Relaxed point defects in Y3CaInZnSe8 (Pmn21)

Each is one defect in a periodic cell, named by the atoms that it adds and removes. Nearby atoms may have rearranged, and its site needn't be the most stable one. Unless it was free, the lattice is the bulk crystal's, which may come from another functional.

In in place of one Se atom (Ca4In5Se31Y12Zn4, charge -2, atomic moments summing to 0.6 μB), relaxed in r2SCAN+rVV10:
56
Lattice="-8.2477 0 6.6945 -8.2477 0 -6.6945 0 -14.2464 0" pbc="T T T"
Ca -8.309 -14.113 -6.615
Zn -8.263 -9.374 -6.043
Se -8.242 -11.635 -5.052
Se -8.294 -4.798 -5.054
Se -10.223 -8.271 -4.953
Se -6.305 -8.263 -4.969
Se -10.182 -1.322 -5.006
In -7.679 -2.17 -4.071
Y -6.235 -10.628 -3.356
Y -10.277 -10.636 -3.323
Y -8.242 -6.929 -3.265
Ca -3.993 -0.198 -3.104
Zn -12.359 -5.003 -2.716
Zn -4.151 -4.896 -2.672
Se -10.207 -13.07 -1.966
Se -6.199 -13.016 -1.774
Se -8.256 -9.382 -1.771
Se -4.17 -9.493 -1.665
Se -14.303 -6.138 -1.668
Se -12.388 -2.706 -1.686
Se -4.197 -2.663 -1.657
Se -2.076 -12.921 -1.607
Se -10.437 -6.052 -1.598
Se -6.108 -6 -1.585
Se -2.194 -6 -1.612
Se -12.404 -9.759 -1.549
Se -8.324 -2.495 -1.472
In -12.33 -12.316 -0.561
In -4.217 -11.887 -0.553
Ca -8.302 -14.154 -0.084
Y -14.496 -3.858 -0.069
Y -2.074 -3.549 0.031
Y -12.363 -7.39 0.065
Y -4.135 -7.243 0.092
Y -10.301 -3.67 0.105
Y -6.277 -3.585 0.122
In -13.068 -0.8 0.356
Zn -8.245 -9.412 0.655
Se -6.14 -1.159 1.449
Se -10.516 -1.234 1.512
Se -12.438 -4.932 1.577
Se -4.132 -4.855 1.586
Se -8.3 -11.66 1.656
Se -10.215 -8.273 1.714
Se -6.306 -8.284 1.723
Se -8.287 -4.616 1.778
Se -4.168 -11.862 1.966
Se -12.346 -11.87 2.076
In -8.175 -0.518 3.228
Ca -4.091 -0.299 3.226
Y -8.303 -6.859 3.321
Y -10.281 -10.592 3.386
Y -6.289 -10.63 3.374
Se -6.365 -13.116 4.744
Se -8.269 -9.312 4.919
Se -8.178 -2.438 5.32

In in place of one Zn atom (Ca4In5Se32Y12Zn3, charge +1), loosely relaxed in r2SCAN+rVV10:
56
Lattice="-8.2477 0 6.6945 -8.2477 0 -6.6945 0 -14.2464 0" pbc="T T T"
Ca -8.25 -14.044 -6.689
In -8.249 -9.369 -6.075
Se -8.247 -4.72 -5.033
Se -8.25 -11.688 -4.923
Se -10.252 -8.225 -4.881
Se -6.244 -8.228 -4.885
In -8.249 -2.302 -3.943
Ca -12.372 -0.262 -3.314
Ca -4.126 -0.262 -3.313
Y -10.28 -10.636 -3.221
Y -6.218 -10.636 -3.223
Y -8.248 -6.875 -3.185
Zn -12.413 -4.875 -2.69
Zn -4.081 -4.875 -2.691
Se -10.361 -13.019 -1.714
Se -6.137 -13.017 -1.712
Se -12.43 -9.55 -1.672
Se -4.068 -9.549 -1.673
Se -8.248 -9.329 -1.741
Se -12.397 -2.633 -1.68
Se -4.101 -2.633 -1.68
Se -14.341 -6.022 -1.604
Se -10.436 -5.968 -1.626
Se -6.059 -5.971 -1.625
Se -2.153 -6.021 -1.605
Se -8.249 -2.338 -1.421
In -12.426 -11.967 -0.582
In -4.071 -11.966 -0.582
Ca -8.25 -14.018 0.036
Y -14.386 -3.628 0.013
Y -10.373 -3.58 -0.001
Y -6.124 -3.58 -0.001
Y -2.11 -3.629 0.012
Y -12.338 -7.271 0.058
Y -4.156 -7.27 0.06
Zn -8.249 -9.344 0.682
Se -8.251 -11.617 1.627
Se -12.361 -4.883 1.58
Se -4.135 -4.882 1.581
Se -8.248 -4.684 1.622
Se -14.456 -1.244 1.584
Se -10.288 -1.229 1.598
Se -6.209 -1.227 1.595
Se -2.043 -1.247 1.585
Se -10.205 -8.233 1.727
Se -6.29 -8.24 1.725
Se -12.442 -11.914 1.94
Se -4.055 -11.914 1.94
In -8.247 -2.293 2.76
Y -10.295 -10.66 3.259
Y -6.203 -10.664 3.259
Y -8.245 -6.876 3.384
Se -8.248 -9.369 4.795
Se -10.298 -12.995 4.904
Se -6.2 -12.996 4.907
Se -8.248 -2.375 5.28

Y in place of one Ca atom (Ca7In8Se64Y25Zn8, charge +1), relaxed in r2SCAN+rVV10:
112
Lattice="8.2477 0 13.3891 -8.2477 0 13.3891 8.2477 -14.2464 0" pbc="T T T"
In -0.001 -2.306 2.783
Y 6.227 -10.628 3.377
Zn 4.123 -4.887 4.027
Se 6.161 -13.009 4.949
Se 10.335 -13.009 4.95
Se 8.248 -9.374 4.936
Se 4.126 -9.542 5.02
Se 4.12 -2.629 5.021
Se 2.168 -6.002 5.09
Se 6.08 -6.001 5.087
Se -0.001 -2.332 5.299
In 4.12 -11.951 6.123
Ca 8.247 -13.99 6.745
Y 2.119 -3.623 6.706
Y 6.131 -3.62 6.701
Y 4.126 -7.293 6.787
Zn 8.247 -9.365 7.371
Se 4.127 -4.878 8.287
Se -2.042 -1.244 8.292
Se 2.042 -1.244 8.29
Se 8.247 -11.616 8.383
Se 1.952 -8.244 8.439
Se 6.293 -8.244 8.435
Se 0 -4.701 8.354
Se 4.118 -11.907 8.653
In 0 -2.3 9.464
Y 2.002 -10.609 10.038
Y 6.24 -10.619 10.055
Y 10.255 -10.62 10.056
Y 0.001 -6.934 10.14
Y 8.249 -6.95 10.125
Ca -4.123 -0.256 10.082
Ca 4.122 -0.256 10.082
Zn 4.125 -4.881 10.715
Se 6.148 -13.003 11.643
Se 10.347 -13.003 11.644
Se 0 -9.365 11.633
Se 8.248 -9.359 11.637
Se 2.046 -13.01 11.677
Se 14.449 -13.01 11.675
Se 4.111 -9.545 11.713
Se 12.384 -9.546 11.714
Se -4.125 -2.624 11.723
Se 4.125 -2.624 11.723
Se -2.176 -6.001 11.784
Se 2.175 -6.002 11.785
Se 6.088 -5.988 11.785
Se 10.407 -5.989 11.786
Se -0.001 -2.34 11.991
Se 8.248 -2.272 11.994
In 4.129 -11.936 12.825
In 12.366 -11.936 12.825
Y -0.001 -13.973 13.43
Ca 8.247 -13.992 13.433
Y -6.125 -3.62 13.386
Y -2.115 -3.621 13.4
Y 2.115 -3.621 13.4
Y 6.125 -3.62 13.385
Y 4.126 -7.292 13.487
Y 12.37 -7.292 13.487
Zn 0 -9.351 14.054
Zn 8.247 -9.351 14.067
Se -6.253 -1.173 14.948
Se 6.252 -1.173 14.948
Se -0.001 -11.648 15.049
Se -4.136 -4.866 14.984
Se 4.137 -4.866 14.985
Se 8.248 -4.683 15.05
Se -2.04 -1.243 14.985
Se 2.04 -1.243 14.984
Se 8.246 -11.607 15.068
Se -1.953 -8.263 15.13
Se 1.953 -8.264 15.13
Se 6.292 -8.235 15.134
Se 10.203 -8.236 15.132
Se 0 -4.708 15.051
Se 4.117 -11.906 15.344
Se 12.376 -11.906 15.344
In 0 -2.302 16.158
Y 6.238 -10.617 16.746
Y 10.256 -10.618 16.746
Y 2.019 -10.629 16.766
Y 0.001 -6.948 16.829
Y 8.248 -6.945 16.834
Ca -4.112 -0.245 16.782
Ca 4.111 -0.245 16.782
Zn 4.124 -4.887 17.416
Se 6.167 -12.999 18.329
Se 10.329 -12.999 18.33
Se 8.248 -9.363 18.33
Se 4.121 -9.542 18.409
Se 4.127 -2.629 18.41
Se 2.168 -6.003 18.477
Se 6.08 -6 18.479
Se -0.001 -2.346 18.683
In 4.128 -11.951 19.512
Ca 8.247 -13.997 20.115
Y 2.117 -3.62 20.089
Y 6.128 -3.622 20.095
Y 4.123 -7.293 20.176
Zn 8.247 -9.363 20.759
Se 4.121 -4.878 21.676
Se -2.048 -1.232 21.674
Se 2.049 -1.231 21.672
Se 8.247 -11.621 21.765
Se 1.955 -8.246 21.823
Se 6.295 -8.243 21.829
Se 0.001 -4.684 21.768
Se 4.128 -11.907 22.042
In 0.001 -2.269 22.835
Y 6.245 -10.608 23.427
Zn 4.122 -4.881 24.104

Ca in place of one Y atom (Ca9In8Se64Y23Zn8, charge -1), relaxed in r2SCAN+rVV10:
112
Lattice="8.2477 0 13.3891 -8.2477 0 13.3891 8.2477 -14.2464 0" pbc="T T T"
In 0 -2.308 2.763
Y 6.247 -10.597 3.353
Zn 4.117 -4.888 4.035
Se 6.155 -13.014 4.936
Se 10.34 -13.014 4.937
Se 4.114 -9.535 5.016
Se 8.248 -9.423 4.951
Se 4.106 -2.621 5.032
Se 2.144 -5.994 5.096
Se 6.029 -5.997 5.121
Se -0.001 -2.341 5.289
In 4.129 -11.94 6.104
Ca 8.247 -13.989 6.72
Y 2.109 -3.621 6.709
Y 6.129 -3.641 6.685
Y 4.13 -7.284 6.781
Zn 8.248 -9.383 7.357
Se 4.117 -4.871 8.291
Se -2.039 -1.234 8.288
Se 2.038 -1.234 8.288
Se 8.247 -11.635 8.394
Se 6.296 -8.255 8.435
Se 1.95 -8.246 8.44
Se -0.001 -4.704 8.367
Se 4.126 -11.907 8.632
In 0 -2.296 9.458
Y 2.015 -10.625 10.047
Y 6.235 -10.625 10.05
Y 10.259 -10.626 10.05
Y 8.248 -6.95 10.124
Y 0.001 -6.95 10.139
Ca -4.126 -0.248 10.08
Ca 4.124 -0.248 10.08
Zn 4.122 -4.876 10.717
Se 2.083 -13.002 11.638
Se 6.161 -13.004 11.64
Se 10.333 -13.003 11.641
Se 14.411 -13.002 11.637
Se 0 -9.375 11.619
Se 8.248 -9.365 11.632
Se 4.128 -9.538 11.696
Se 12.367 -9.538 11.696
Se -4.128 -2.623 11.725
Se 4.125 -2.623 11.725
Se -2.168 -5.99 11.776
Se 2.167 -5.99 11.776
Se 6.078 -6.001 11.775
Se 10.417 -6.001 11.775
Se -0.001 -2.33 11.98
Se 8.246 -2.344 11.979
In 4.122 -11.935 12.811
In 12.372 -11.936 12.811
Ca -0.001 -13.996 13.432
Ca 8.247 -13.995 13.431
Y -6.131 -3.629 13.395
Y -2.106 -3.618 13.41
Y 2.104 -3.618 13.41
Y 6.129 -3.629 13.395
Y 4.102 -7.306 13.489
Y 12.394 -7.306 13.489
Zn 0 -9.362 14.064
Zn 8.247 -9.361 14.063
Se -4.126 -4.879 14.986
Se 4.126 -4.879 14.987
Se -0.001 -4.68 15.016
Se -6.207 -1.248 14.984
Se -2.041 -1.23 14.983
Se 2.04 -1.23 14.982
Se 6.207 -1.248 14.985
Se -0.001 -11.628 15.074
Se 8.247 -11.614 15.069
Se -1.993 -8.3 15.075
Se 1.992 -8.3 15.074
Se 6.292 -8.248 15.127
Se 10.203 -8.249 15.127
Se 8.247 -4.713 15.052
Se 4.127 -11.915 15.335
Se 12.366 -11.916 15.335
In -0.001 -2.318 16.14
Y 2 -10.597 16.742
Y 6.232 -10.624 16.746
Y 10.262 -10.625 16.746
Y 8.247 -6.955 16.83
Ca 0 -6.938 16.827
Ca -4.121 -0.249 16.777
Ca 4.119 -0.25 16.777
Zn 4.129 -4.888 17.424
Se 6.167 -13.002 18.335
Se 10.327 -13.002 18.336
Se 8.248 -9.371 18.329
Se 4.134 -9.535 18.405
Se 4.139 -2.621 18.421
Se 2.217 -5.997 18.511
Se 6.102 -5.993 18.485
Se -0.002 -2.349 18.671
In 4.118 -11.94 19.493
Ca 8.247 -14.009 20.12
Y 2.117 -3.64 20.074
Y 6.137 -3.62 20.098
Y 4.118 -7.284 20.17
Zn 8.248 -9.364 20.76
Se 4.13 -4.871 21.68
Se 0 -4.712 21.743
Se -2.045 -1.246 21.677
Se 2.043 -1.245 21.676
Se 8.247 -11.622 21.763
Se 1.952 -8.255 21.824
Se 6.297 -8.246 21.829
Se 4.12 -11.907 22.021
In -0.001 -2.307 22.837
Y 6.232 -10.624 23.435
Zn 4.126 -4.876 24.105
